Relaxed structures from a DFT study of these cases:
- MoCl5 adsorbed on a full inhibitor layer of butylphosphonic acid (bound by BuPO3H2 + OH* → PC4H10O3* + H2O; 4.5 per nm²) on hydroxylated monoclinic ZrO2(-111), with 4.5 bridging OH per nm²
- the reaction [C4H10O3P]H* + MoCl5 → [C4H10O3P]MoCl4* + HCl at a full inhibitor layer of butylphosphonic acid (bound by BuPO3H2 + OH* → PC4H10O3* + H2O; 4.5 per nm²) on hydroxylated monoclinic ZrO2(-111), with 4.5 bridging OH per nm²
- the reaction MoCl5 → MoCl4* + Cl* at a full inhibitor layer of butylphosphonic acid (bound by BuPO3H2 + OH* → PC4H10O3* + H2O; 4.5 per nm²) on hydroxylated monoclinic ZrO2(-111), with 4.5 bridging OH per nm²
- the reaction O-H* + MoCl5 → O-MoCl4* + HCl at a full inhibitor layer of butylphosphonic acid (bound by BuPO3H2 + OH* → PC4H10O3* + H2O; 4.5 per nm²) on hydroxylated monoclinic ZrO2(-111), with 4.5 bridging OH per nm²
- MoCl5 adsorbed on a full inhibitor layer of butylphosphonic acid (bound by BuPO3H2 + OH* → PC4H10O3* + H2O; 4.5 per nm²), less one molecule per cell, on hydroxylated monoclinic ZrO2(-111), with 4.5 bridging OH per nm²
- the reaction [C4H10O3P]H* + MoCl5 → [C4H10O3P]MoCl4* + HCl at a full inhibitor layer of butylphosphonic acid (bound by BuPO3H2 + OH* → PC4H10O3* + H2O; 4.5 per nm²), less one molecule per cell, on hydroxylated monoclinic ZrO2(-111), with 4.5 bridging OH per nm²
- the reaction O-H* + MoCl5 → O-MoCl4* + HCl at a full inhibitor layer of butylphosphonic acid (bound by BuPO3H2 + OH* → PC4H10O3* + H2O; 4.5 per nm²), less one molecule per cell, on hydroxylated monoclinic ZrO2(-111), with 4.5 bridging OH per nm²
- the reaction MoCl5 → MoCl4* + Cl* at a full inhibitor layer of butylphosphonic acid (bound by BuPO3H2 + OH* → PC4H10O3* + H2O; 4.5 per nm²), less one molecule per cell, on hydroxylated monoclinic ZrO2(-111), with 4.5 bridging OH per nm²

They can include metastable forms and reference structures, such as a clean host or a free molecule. Learned potentials proposed many of the starting structures, and made any amorphous part.

A slab (C20H57O88P5Zr36), relaxed in r2SCAN+rVV10 with the first 45 atoms held:
206
Lattice="11.9703 0 0 -4.9808 11.1149 0 0 0 30" pbc="T T F"
H 0.136 2.003 6.001
H 6.455 5.707 6.001
H 0.808 9.414 6
H 7.439 2.711 6.131
H 1.79 6.416 6.131
H -3.862 10.115 6.135
O -0.314 2.757 6.399
O 6.005 6.461 6.4
O 0.357 10.167 6.4
O 7.946 3.331 6.665
O 2.297 7.037 6.664
O -3.355 10.739 6.665
O 10.665 0.424 7.316
O 5.014 4.129 7.315
O -0.636 7.834 7.316
O 4.149 0.677 7.63
O 8.146 0.699 7.563
Zr 9.684 2.355 7.648
O -1.501 4.382 7.631
O 2.496 4.404 7.561
Zr 4.033 6.059 7.648
O -3.155 8.109 7.562
O 4.819 8.087 7.63
Zr -1.617 9.764 7.648
Zr 3.741 2.632 8.046
Zr -1.91 6.337 8.046
Zr 4.411 10.042 8.046
Zr 6.226 0.108 8.101
Zr 0.575 3.813 8.1
Zr 6.894 7.518 8.101
O 1.751 2.014 8.175
O 8.07 5.719 8.178
O 2.42 9.424 8.178
Zr 0.501 0.4 8.405
Zr 6.821 4.106 8.405
Zr 1.17 7.811 8.405
O 5.89 2.14 8.743
O 0.24 5.845 8.743
O 6.559 9.55 8.743
O -0.659 2.231 9.026
O 5.661 5.936 9.027
O 0.01 9.641 9.027
O 8.57 3.07 9.241
O 2.919 6.775 9.241
O -2.731 10.48 9.241
O 3.811 3.035 9.987
O -1.844 6.729 9.987
O 4.471 10.438 9.977
O 6.682 0.197 10.322
O 1.026 3.903 10.314
O 7.352 7.606 10.316
O 0.235 0.308 10.537
O 6.568 4.028 10.546
O 0.912 7.723 10.543
Zr 5.54 2.048 10.877
Zr -0.103 5.754 10.884
Zr 6.217 9.448 10.865
O 4.248 0.467 11.012
O -1.406 4.169 11.031
O 4.906 7.869 11.012
Zr -0.276 2.337 11.134
Zr 8.623 3.558 11.242
Zr 6.058 6.057 11.16
Zr 0.407 9.748 11.151
Zr -2.67 10.955 11.241
Zr 2.971 7.249 11.261
O 9.746 1.736 11.43
O 4.11 5.44 11.445
O -1.538 9.152 11.427
Zr 8.44 0.146 11.576
Zr 2.799 3.865 11.585
Zr -2.835 7.567 11.592
O 1.799 1.875 11.801
O 8.129 5.59 11.858
O 2.452 9.269 11.864
O 7.31 2.007 12.093
O 1.663 5.683 12.091
O -3.971 9.393 12.077
O 5.136 10.249 12.434
O 4.517 2.884 12.489
O -1.112 6.611 12.486
O -0.178 2.82 13.18
O 6.155 6.582 13.177
O 0.463 10.238 13.186
O 8.955 3.7 13.423
O -2.294 11.113 13.436
O 3.303 7.352 13.468
O 8.067 0.057 13.687
O 2.465 3.741 13.711
O -3.171 7.509 13.71
O 0.159 0.183 13.855
Zr 1.473 1.727 13.889
Zr 7.878 5.508 13.978
Zr 2.191 9.165 14.004
O 6.529 3.944 14.137
Zr 7.681 2.097 14.246
O 0.902 7.565 14.183
Zr 2.048 5.742 14.308
Zr -3.615 9.534 14.257
Zr 5.188 10.753 14.43
Zr 4.607 3.406 14.491
Zr -1.096 7.063 14.539
O 5.782 1.48 14.667
Zr -1.333 3.633 14.688
O 0.118 5.089 14.662
Zr 5.031 7.378 14.724
O 6.468 8.931 14.697
O 9.695 1.657 14.76
Zr -0.552 10.959 14.785
O 4.128 5.367 14.891
O -1.599 9.103 14.977
O 3.222 1.761 15.126
O -2.354 5.475 15.086
O 3.955 9.173 15.086
O 6.901 6.293 15.723
O 1.082 9.885 15.723
O 0.573 1.975 15.851
H 3.1 1.655 16.079
O -3.546 10.721 16.127
O 7.967 3.083 16.251
H 0.717 9.178 16.274
O 1.97 6.11 16.402
O 10.944 0.057 16.497
P 0.395 0.63 16.625
O -0.38 7.119 16.629
O 4.932 3.106 16.762
O 10.421 3.404 16.835
O 5.062 7.283 16.924
O 4.359 0.613 17.03
P 6.343 6.502 17.143
H 9.804 0.844 17.23
P 9.046 2.905 17.311
P 0.777 6.402 17.308
H 5.677 4.404 17.366
H -0.386 4.536 17.529
O 9.107 1.384 17.731
P 4.887 1.873 17.687
H 6.979 1.198 17.839
H 7.563 8.4 17.772
O 6.15 5.14 17.867
H 8.527 6.938 17.902
O 0.276 5.078 18.019
C 7.546 7.368 18.141
H 1.916 8.242 18.198
C 0.708 0.97 18.364
O 6.288 1.611 18.382
H 1.753 0.696 18.531
H 0.625 2.054 18.501
H 2.868 2.51 18.619
H 8.734 4.831 18.588
C 1.386 7.4 18.66
C 8.713 3.766 18.839
H -0.498 8.373 19.031
C 3.84 2.303 19.077
H 10.747 0.559 19.23
H 7.703 3.536 19.179
H 2.149 6.815 19.184
H 6.821 10.284 19.192
H 4.47 4.356 19.276
C 11.784 0.25 19.37
H -1.203 3.51 19.481
C 7.277 7.311 19.645
C 0.298 7.89 19.61
H 3.718 1.406 19.694
C 4.238 3.509 19.924
C 9.762 3.451 19.909
H 6.303 7.765 19.864
H 7.205 6.265 19.962
H -0.159 7.029 20.112
H 1.255 9.738 20.142
H -2.629 7.611 20.16
H -3.582 9.073 20.189
H 9.629 2.421 20.256
H 2.214 4.128 20.274
H 5.149 3.29 20.491
C 8.364 8.01 20.454
H -2.196 5.436 20.717
C 0.83 8.867 20.652
C 0.237 0.551 20.803
H 0.321 1.637 20.929
C 3.112 3.922 20.871
H 1.242 0.148 20.983
H 3.737 5.989 21.043
C 9.683 4.409 21.09
H -1.075 9.8 21.102
H 1.653 8.396 21.201
H 2.855 3.086 21.533
H 8.692 4.337 21.554
C -0.25 9.312 21.628
H 10.247 0.461 21.719
H -0.21 4.252 21.675
C 3.476 5.15 21.693
H 6.108 10.031 21.673
C 6.247 11.104 21.821
C 8.169 7.844 21.954
C -1.202 4.144 22.124
H 8.275 6.797 22.246
H -0.665 8.454 22.164
H 4.339 4.953 22.334
H 2.65 5.466 22.334
H 7.173 8.169 22.261
H 0.139 10.013 22.369
H -1.276 3.128 22.52
H -3.074 8.427 22.521
H 11.572 0.145 22.846
H -1.266 4.837 22.964

A slab (C20Cl4H56MoO88P5Zr36, net moment 1 μB), relaxed in r2SCAN+rVV10 with the first 45 atoms held:
210
Lattice="11.9703 0 0 -4.9808 11.1149 0 0 0 32.5" pbc="T T F"
H 0.136 2.003 6.001
H 6.455 5.707 6.001
H 0.808 9.414 6
H 7.439 2.711 6.131
H 1.79 6.416 6.131
H -3.862 10.115 6.135
O -0.314 2.757 6.399
O 6.005 6.461 6.4
O 0.357 10.167 6.4
O 7.946 3.331 6.665
O 2.297 7.037 6.664
O -3.355 10.739 6.665
O 10.665 0.424 7.316
O 5.014 4.129 7.315
O -0.636 7.834 7.316
O 4.149 0.677 7.63
O 8.146 0.699 7.563
Zr 9.684 2.355 7.648
O -1.501 4.382 7.631
O 2.496 4.404 7.561
Zr 4.033 6.059 7.648
O -3.155 8.109 7.562
O 4.819 8.087 7.63
Zr -1.617 9.764 7.648
Zr 3.741 2.632 8.046
Zr -1.91 6.337 8.046
Zr 4.411 10.042 8.046
Zr 6.226 0.108 8.101
Zr 0.575 3.813 8.1
Zr 6.894 7.518 8.101
O 1.751 2.014 8.175
O 8.07 5.719 8.178
O 2.42 9.424 8.178
Zr 0.501 0.4 8.405
Zr 6.821 4.106 8.405
Zr 1.17 7.811 8.405
O 5.89 2.14 8.743
O 0.24 5.845 8.743
O 6.559 9.55 8.743
O -0.659 2.231 9.026
O 5.661 5.936 9.027
O 0.01 9.641 9.027
O 8.57 3.07 9.241
O 2.919 6.775 9.241
O -2.731 10.48 9.241
O 3.811 3.041 9.99
O -1.842 6.729 9.988
O 4.466 10.442 9.977
O 6.685 0.199 10.313
O 1.026 3.903 10.319
O 7.352 7.604 10.316
O 0.236 0.312 10.536
O 6.568 4.026 10.548
O 0.914 7.72 10.539
Zr 5.544 2.046 10.876
Zr -0.107 5.749 10.887
Zr 6.212 9.452 10.867
O 4.246 0.471 10.996
O -1.408 4.166 11.043
O 4.906 7.869 11.014
Zr -0.272 2.338 11.146
Zr 0.411 9.74 11.113
Zr 6.06 6.057 11.159
Zr -2.675 10.962 11.235
Zr 8.618 3.55 11.253
Zr 2.973 7.249 11.261
O 9.747 1.738 11.437
O 4.109 5.44 11.449
O -1.53 9.155 11.429
Zr 8.437 0.152 11.587
Zr 2.798 3.861 11.59
Zr -2.834 7.569 11.594
O 1.805 1.879 11.81
O 8.13 5.586 11.861
O 2.449 9.273 11.868
O 7.3 2.004 12.109
O 1.664 5.681 12.096
O -3.972 9.393 12.068
O 5.13 10.257 12.435
O 4.526 2.884 12.499
O -1.11 6.609 12.49
O 0.49 10.289 13.128
O -0.159 2.831 13.19
O 6.155 6.575 13.174
O 8.94 3.694 13.44
O -2.303 11.103 13.406
O 3.297 7.371 13.461
O 8.06 0.065 13.705
O 2.471 3.736 13.733
O -3.17 7.512 13.708
O 0.167 0.19 13.847
Zr 1.491 1.729 13.919
Zr 7.875 5.513 13.982
Zr 2.201 9.176 14.012
O 6.534 3.945 14.207
O 0.893 7.593 14.169
Zr 7.679 2.094 14.31
Zr 2.052 5.759 14.304
Zr -3.624 9.535 14.254
Zr 5.195 10.764 14.44
Zr 4.595 3.401 14.493
Zr -1.093 7.062 14.546
Zr -0.549 10.945 14.648
Zr -1.332 3.634 14.691
O 0.131 5.106 14.681
Zr 5.029 7.387 14.716
O 6.461 8.939 14.668
O 5.767 1.495 14.751
O 9.713 1.665 14.757
O 4.13 5.388 14.862
O -1.591 9.11 14.949
O 3.272 1.707 15.134
O -2.353 5.476 15.081
O 3.949 9.182 15.084
O 6.934 6.359 15.721
O 1.003 9.92 15.715
O 0.582 1.969 15.858
H 3.222 1.575 16.132
O -3.535 10.709 16.122
H 0.653 9.178 16.231
O 7.971 2.937 16.327
O 2.018 6.233 16.377
O 10.962 0.039 16.479
P 0.409 0.619 16.633
O -0.372 7.112 16.66
O 4.751 3.406 16.842
O 10.405 3.445 16.827
O 5.099 7.379 16.908
P 6.381 6.602 17.14
H 9.884 0.843 17.324
P 0.802 6.376 17.294
P 9.079 2.876 17.377
H -0.359 4.464 17.406
H 5.608 4.569 17.364
O 3.615 1.254 17.542
O 0.387 4.95 17.836
O 9.288 1.416 17.9
O 6.155 5.25 17.864
H 7.676 8.448 17.852
P 4.228 2.544 17.973
H 8.555 6.931 17.963
C 7.589 7.407 18.179
C 0.671 0.969 18.368
H 8.25 4.763 18.371
H 1.752 0.954 18.507
H 0.334 1.999 18.534
H 1.65 8.212 18.521
H 2.327 3.796 18.596
C 8.619 3.836 18.803
C 1.354 7.192 18.788
O 5.521 2.159 18.941
C 3.218 3.453 19.132
H 2.27 6.678 19.095
H 7.163 10.095 19.073
H 3.955 5.481 19.198
H 10.886 0.164 19.337
H 7.746 3.365 19.26
Cl -0.045 10.391 19.271
C -0.001 0.022 19.359
H -1.432 4.642 19.36
H -0.569 7.735 19.583
C 7.241 7.278 19.668
C 9.688 4.158 19.847
C 3.941 4.6 19.845
H 2.877 2.702 19.858
H 6.994 6.234 19.885
C 0.321 7.189 19.913
H 6.334 7.854 19.884
H 4.992 4.347 20.015
H 10.636 2.235 20.068
H -0.003 6.163 20.11
H -2.677 7.214 20.29
Mo 5.824 1.079 20.378
H 9.256 4.912 20.517
H -3.419 8.782 20.504
Cl 7.792 0.03 20.587
C 8.367 7.707 20.601
C 10.181 3 20.701
C 0.529 0.256 20.772
H -3.439 10.959 20.848
H 0.634 1.332 20.943
H 1.316 8.764 20.989
H 2.258 5.19 21.055
H 9.327 2.522 21.19
C 3.314 4.93 21.192
C 0.845 7.802 21.207
H 0.108 3.883 21.279
H 4.051 6.97 21.287
H 1.635 7.166 21.615
H 6.403 9.723 21.628
Cl 6.622 2.853 21.679
C -0.795 3.482 21.75
H 3.33 4.032 21.82
C 6.612 10.774 21.837
H 10.634 0.183 21.86
C 4.062 6.057 21.89
H -1.022 8.671 21.866
Cl 4.269 0.757 21.986
C 8.057 7.342 22.047
H 5.106 5.778 22.05
H 7.99 6.257 22.165
C -0.256 7.986 22.239
H -0.493 2.68 22.425
H -1.231 4.28 22.358
H 7.1 7.761 22.366
H -0.743 7.033 22.464
H -3.146 7.708 22.73
H 7.055 10.834 22.833
H 3.625 6.293 22.862
H 0.131 8.393 23.175
